Relaxed structures from a DFT study of one Sn atom on free-standing pristine monolayer 1H-MoSe2

They can include metastable forms and reference structures, such as a clean host or a free molecule. Learned potentials proposed many of the starting structures, and made any amorphous part.

A slab (Mo27Se54Sn), relaxed in r2SCAN+rVV10:
82
Lattice="14.8664 8.5831 0 -14.8664 8.5831 0 0 0 17" pbc="T T F"
Se -6.59 3.804 5.543
Se -3.288 3.813 5.531
Se 0.022 3.813 5.531
Se 3.325 3.804 5.543
Se -11.544 6.664 5.544
Se -8.241 6.665 5.543
Se -4.938 6.667 5.543
Se -1.633 6.663 5.545
Se 1.673 6.667 5.543
Se 4.976 6.665 5.543
Se 8.279 6.664 5.545
Se -13.185 9.523 5.53
Se -9.889 9.526 5.542
Se -6.588 9.525 5.544
Se -3.285 9.524 5.543
Se 0.019 9.524 5.543
Se 3.323 9.525 5.544
Se 6.623 9.525 5.543
Se 9.92 9.523 5.531
Se -8.239 12.387 5.543
Se -4.938 12.383 5.543
Se -1.633 12.384 5.543
Se 1.672 12.383 5.542
Se 4.973 12.387 5.543
Se -3.292 15.239 5.531
Se 0.025 15.239 5.53
Se -1.633 0.942 5.552
Mo -3.313 1.912 7.185
Mo 0.047 1.912 7.185
Mo -8.242 4.758 7.201
Mo -4.936 4.759 7.199
Mo -1.633 4.75 7.198
Mo 1.67 4.759 7.199
Mo 4.977 4.758 7.201
Mo -13.201 7.621 7.197
Mo -9.892 7.619 7.201
Mo -6.59 7.618 7.202
Mo -3.286 7.617 7.202
Mo 0.02 7.617 7.202
Mo 3.324 7.618 7.202
Mo 6.626 7.619 7.202
Mo 9.936 7.621 7.198
Mo -11.542 10.477 7.198
Mo -8.239 10.48 7.202
Mo -4.936 10.477 7.202
Mo -1.633 10.476 7.201
Mo 1.67 10.477 7.202
Mo 4.974 10.48 7.202
Mo 8.276 10.477 7.199
Mo -6.587 13.339 7.202
Mo -3.288 13.339 7.199
Mo 0.022 13.339 7.198
Mo 3.321 13.339 7.201
Mo -1.633 16.168 7.185
Se -1.633 0.942 8.817
Se -6.589 3.804 8.857
Se -3.288 3.801 8.86
Se 0.022 3.801 8.86
Se 3.324 3.803 8.857
Se -11.548 6.667 8.857
Se -8.242 6.664 8.86
Se -4.938 6.664 8.86
Se -1.633 6.659 8.857
Se 1.672 6.664 8.86
Se 4.976 6.664 8.86
Se 8.283 6.667 8.857
Se -13.195 9.528 8.859
Se -9.891 9.526 8.859
Se -6.588 9.525 8.86
Se -3.284 9.524 8.86
Se 0.019 9.524 8.86
Se 3.323 9.525 8.86
Se 6.626 9.526 8.86
Se 9.93 9.529 8.86
Se -8.239 12.387 8.86
Se -4.936 12.385 8.86
Se -1.633 12.385 8.857
Se 1.67 12.385 8.859
Se 4.974 12.388 8.86
Se -3.281 15.245 8.86
Se 0.016 15.245 8.859
Sn -1.637 0.949 11.47

A slab (Mo27Se54Sn), relaxed in r2SCAN+rVV10:
82
Lattice="14.8664 8.5831 0 -14.8664 8.5831 0 0 0 17" pbc="T T F"
Se -6.61 3.815 5.543
Se -3.307 3.816 5.543
Se -0.005 3.824 5.531
Se 3.306 3.824 5.531
Se 6.608 3.816 5.543
Se -8.261 6.676 5.544
Se -4.958 6.677 5.542
Se -1.655 6.678 5.542
Se 1.651 6.675 5.545
Se 4.956 6.678 5.543
Se 8.259 6.677 5.543
Se 11.562 6.676 5.545
Se -9.902 9.535 5.531
Se -6.605 9.537 5.542
Se -3.305 9.537 5.544
Se -0.001 9.535 5.543
Se 3.303 9.535 5.543
Se 6.606 9.537 5.544
Se 9.906 9.537 5.542
Se 13.203 9.535 5.531
Se -4.955 12.399 5.543
Se -1.654 12.395 5.543
Se 1.651 12.396 5.543
Se 4.955 12.395 5.542
Se -0.008 15.251 5.531
Se 3.309 15.251 5.531
Se 1.65 0.954 5.552
Mo -0.03 1.924 7.185
Mo 3.331 1.924 7.186
Mo -4.959 4.77 7.2
Mo -1.652 4.771 7.198
Mo 1.65 4.762 7.198
Mo 4.953 4.771 7.199
Mo 8.26 4.77 7.201
Mo -9.918 7.633 7.198
Mo -6.608 7.631 7.201
Mo -3.307 7.63 7.201
Mo -0.003 7.629 7.201
Mo 3.304 7.629 7.201
Mo 6.608 7.63 7.202
Mo 9.91 7.631 7.201
Mo 13.219 7.633 7.198
Mo -8.259 10.488 7.199
Mo -4.956 10.492 7.202
Mo -1.652 10.489 7.202
Mo 1.651 10.488 7.201
Mo 4.954 10.489 7.202
Mo 8.257 10.492 7.201
Mo 11.56 10.488 7.198
Mo -3.304 13.351 7.202
Mo -0.004 13.351 7.199
Mo 3.305 13.351 7.199
Mo 6.605 13.351 7.201
Mo 1.65 16.18 7.185
Se 1.651 0.954 8.817
Se -1.654 0.957 8.86
Se -6.609 3.816 8.859
Se -3.306 3.815 8.857
Se -0.005 3.813 8.86
Se 3.306 3.813 8.86
Se 6.607 3.815 8.857
Se -8.265 6.678 8.857
Se -4.958 6.676 8.86
Se -1.654 6.676 8.859
Se 1.65 6.671 8.857
Se 4.955 6.676 8.859
Se 8.259 6.676 8.86
Se 11.566 6.678 8.857
Se -9.912 9.54 8.86
Se -6.608 9.538 8.859
Se -3.305 9.537 8.86
Se -0.001 9.535 8.86
Se 3.302 9.535 8.86
Se 6.606 9.537 8.86
Se 9.909 9.538 8.859
Se -4.956 12.399 8.86
Se -1.653 12.397 8.859
Se 1.651 12.396 8.857
Se 4.954 12.397 8.859
Se 0.002 15.257 8.86
Se 3.3 15.257 8.86
Sn -13.207 9.531 11.469

A slab (Mo27Se54Sn), relaxed in r2SCAN+rVV10:
82
Lattice="14.8664 8.5831 0 -14.8664 8.5831 0 0 0 17" pbc="T T F"
Se 12.787 9.298 6.576
Se 1.645 6.94 6.747
Se -9.692 9.41 6.746
Se 0.036 4.06 6.829
Se -11.514 6.649 6.835
Se -8.199 6.608 6.83
Se -4.935 6.645 6.845
Se 8.172 6.633 6.836
Se -1.657 6.743 6.835
Se 4.904 6.671 6.842
Se -12.989 9.457 6.828
Se -6.549 9.491 6.833
Se -3.306 9.544 6.832
Se 6.533 9.517 6.831
Se 9.744 9.481 6.828
Se -0.035 9.635 6.831
Se 3.286 9.621 6.833
Se -8.295 12.367 6.842
Se -5.016 12.355 6.831
Se -1.697 12.416 6.835
Se 1.629 12.443 6.845
Se 4.954 12.404 6.832
Se 8.245 12.361 6.834
Se -3.442 15.154 6.828
Se -3.322 3.79 6.86
Se 3.234 3.782 6.898
Se -0.037 15.268 6.86
Sn -0.724 1.495 8.5
Mo 1.44 2.746 8.5
Mo -4.973 4.732 8.5
Mo 4.94 4.767 8.5
Mo -1.721 4.86 8.5
Mo 1.63 5.236 8.5
Mo -9.812 7.574 8.5
Mo -6.576 7.589 8.5
Mo 6.539 7.614 8.5
Mo 9.801 7.573 8.5
Mo -3.301 7.653 8.5
Mo 3.287 7.729 8.5
Mo -0.005 7.755 8.5
Mo -11.174 10.25 8.5
Mo -8.187 10.438 8.5
Mo 11.352 10.423 8.5
Mo -4.95 10.466 8.5
Mo -1.685 10.53 8.5
Mo 1.626 10.55 8.5
Mo 4.93 10.519 8.5
Mo 8.158 10.459 8.5
Mo -6.661 13.312 8.5
Mo -3.388 13.292 8.5
Mo 6.618 13.315 8.5
Mo -0.047 13.367 8.5
Mo 3.318 13.354 8.5
Mo -1.822 16.076 8.5
Mo 1.69 16.12 8.5
Se -3.322 3.79 10.14
Se 3.234 3.782 10.102
Se -0.037 15.268 10.141
Se 0.036 4.06 10.172
Se -11.514 6.649 10.166
Se -8.199 6.608 10.17
Se -4.935 6.645 10.156
Se 8.172 6.633 10.164
Se -1.657 6.743 10.166
Se 4.904 6.672 10.158
Se -12.989 9.457 10.173
Se -6.549 9.491 10.167
Se -3.306 9.544 10.168
Se 6.533 9.517 10.169
Se 9.744 9.481 10.172
Se -0.035 9.635 10.17
Se 3.286 9.621 10.167
Se -8.295 12.367 10.158
Se -5.016 12.355 10.169
Se -1.698 12.416 10.166
Se 1.629 12.442 10.156
Se 4.954 12.404 10.168
Se 8.245 12.361 10.166
Se -3.442 15.154 10.172
Se 1.645 6.941 10.254
Se -9.691 9.41 10.254
Se 12.788 9.299 10.424

A slab (Mo27Se54Sn), relaxed in r2SCAN+rVV10:
82
Lattice="14.8664 8.5831 0 -14.8664 8.5831 0 0 0 17" pbc="T T F"
Se 0.37 14.998 6.134
Se -1.762 1.374 6.228
Se 1.732 1.028 6.417
Se -11.414 6.646 6.441
Se -5.098 12.322 6.424
Se -1.609 12.304 6.408
Se -3.338 3.939 6.528
Se 3.331 3.872 6.518
Se 0.037 3.961 6.475
Se -8.21 6.657 6.525
Se -4.948 6.703 6.55
Se -1.64 6.725 6.542
Se 1.672 6.724 6.547
Se -9.872 9.546 6.498
Se -6.636 9.502 6.512
Se -3.3 9.53 6.534
Se 0 9.527 6.54
Se 3.34 9.517 6.548
Se 1.747 12.301 6.47
Se 5.008 12.368 6.534
Se -6.59 3.81 6.574
Se 6.601 3.838 6.559
Se 4.97 6.69 6.567
Se 6.619 9.524 6.587
Se 9.883 9.496 6.65
Se 8.291 6.708 6.655
Se -3.345 15.224 6.875
Sn -0.941 16.613 7.556
Mo -13.068 7.623 8.034
Mo -3.345 13.059 8.031
Mo 3.331 1.934 8.133
Mo 0.05 2.042 8.066
Mo 0.083 13.255 8.087
Mo 3.338 13.341 8.149
Mo -3.372 2.038 8.176
Mo -8.246 4.777 8.206
Mo -4.951 4.823 8.225
Mo -1.633 4.821 8.186
Mo 1.67 4.814 8.186
Mo 4.953 4.781 8.216
Mo -9.863 7.628 8.158
Mo -6.604 7.634 8.203
Mo -3.294 7.649 8.208
Mo 3.313 7.636 8.224
Mo 0.01 7.65 8.213
Mo -8.257 10.483 8.184
Mo -4.999 10.451 8.159
Mo -1.645 10.524 8.176
Mo 1.677 10.47 8.186
Mo 4.963 10.488 8.222
Mo -6.612 13.335 8.231
Mo 6.578 7.623 8.258
Mo 8.242 10.509 8.255
Mo 9.844 7.647 8.427
Mo -2.298 15.07 9.167
Se 1.648 0.954 9.715
Se -1.656 1.026 9.753
Se 0.018 3.828 9.822
Se 3.298 3.802 9.84
Se -11.534 6.687 9.788
Se -9.923 9.538 9.819
Se -3.307 9.571 9.836
Se -4.941 12.351 9.821
Se 1.683 12.382 9.807
Se 0.176 15.146 9.819
Se -6.609 3.859 9.888
Se -3.283 3.882 9.871
Se -8.256 6.687 9.858
Se -4.949 6.717 9.881
Se -1.64 6.702 9.869
Se 1.654 6.689 9.874
Se 4.925 6.664 9.902
Se -6.62 9.535 9.857
Se 3.304 9.543 9.878
Se 6.587 9.547 9.908
Se -0.007 9.572 9.854
Se 9.92 9.677 9.922
Se -8.272 12.369 9.867
Se 4.955 12.416 9.853
Se -1.639 12.543 9.877
Se 8.147 6.621 9.951
Se 11.064 7.027 10.866

A slab (Mo27Se54Sn), relaxed in r2SCAN+rVV10:
82
Lattice="14.8664 8.5831 0 -14.8664 8.5831 0 0 0 17" pbc="T T F"
Se 1.509 1.459 6.28
Se 3.306 4.082 6.57
Se -3.329 3.82 6.748
Se -0.072 3.969 6.692
Se -1.686 6.726 6.739
Se 8.264 6.66 6.713
Se 1.618 6.798 6.723
Se 4.961 6.763 6.72
Se -6.677 9.492 6.732
Se -8.294 12.363 6.687
Se -4.946 12.38 6.739
Se -8.255 6.596 6.833
Se -4.981 6.662 6.769
Se -10.153 9.357 6.768
Se -3.329 9.544 6.758
Se 6.622 9.54 6.779
Se 9.91 9.524 6.76
Se 13.172 9.478 6.755
Se -0.012 9.586 6.82
Se 3.285 9.583 6.838
Se 8.248 12.374 6.808
Se -3.257 15.239 6.799
Se 4.968 12.321 6.935
Se -1.594 12.427 6.866
Se 3.489 14.943 6.914
Se 1.66 12.403 7.028
Se 0.174 15.359 7.051
Mo -12.503 8.364 7.797
Mo 3.212 2.273 8.235
Mo -0.026 2.002 8.274
Mo 4.949 4.833 8.335
Mo 1.651 4.879 8.332
Mo -3.298 1.913 8.406
Mo -4.952 4.753 8.434
Mo -1.688 4.821 8.393
Mo -6.614 7.612 8.439
Mo -3.329 7.634 8.413
Mo 3.294 7.646 8.422
Mo 6.632 7.618 8.396
Mo 9.893 7.596 8.4
Mo -0.043 7.653 8.424
Mo -8.355 10.458 8.352
Mo -5.015 10.47 8.39
Mo 8.282 10.458 8.448
Mo -6.638 13.323 8.355
Mo 13.151 7.648 8.529
Mo 5.006 10.4 8.516
Mo -1.709 10.47 8.467
Mo -3.327 13.322 8.454
Mo 6.659 13.29 8.538
Mo -9.819 7.463 8.57
Mo 1.624 10.435 8.56
Mo 3.395 13.129 8.738
Mo -0.051 13.264 8.679
Sn 1.714 15.289 9.628
Se 1.712 1.089 9.826
Se -1.609 1.025 10.046
Se 6.556 3.785 9.989
Se 0.01 3.856 9.988
Se 3.295 3.97 10.03
Se 8.243 6.615 10.042
Se 4.975 6.673 10.043
Se -10.072 9.605 9.953
Se -6.704 9.56 10.041
Se -3.286 3.816 10.074
Se 11.44 6.648 10.11
Se -4.944 6.67 10.084
Se -1.686 6.682 10.078
Se 1.622 6.697 10.059
Se 6.687 9.442 10.124
Se -3.398 9.514 10.081
Se -0.089 9.477 10.145
Se 9.946 9.502 10.073
Se 8.343 12.338 10.139
Se -5.037 12.365 10.051
Se -8.11 6.631 10.21
Se 3.321 9.449 10.161
Se -1.795 12.286 10.192
Se 1.612 12.202 10.332
Se 5.129 12.183 10.263
Se -0.514 15.104 10.601
Se 3.881 14.905 10.72
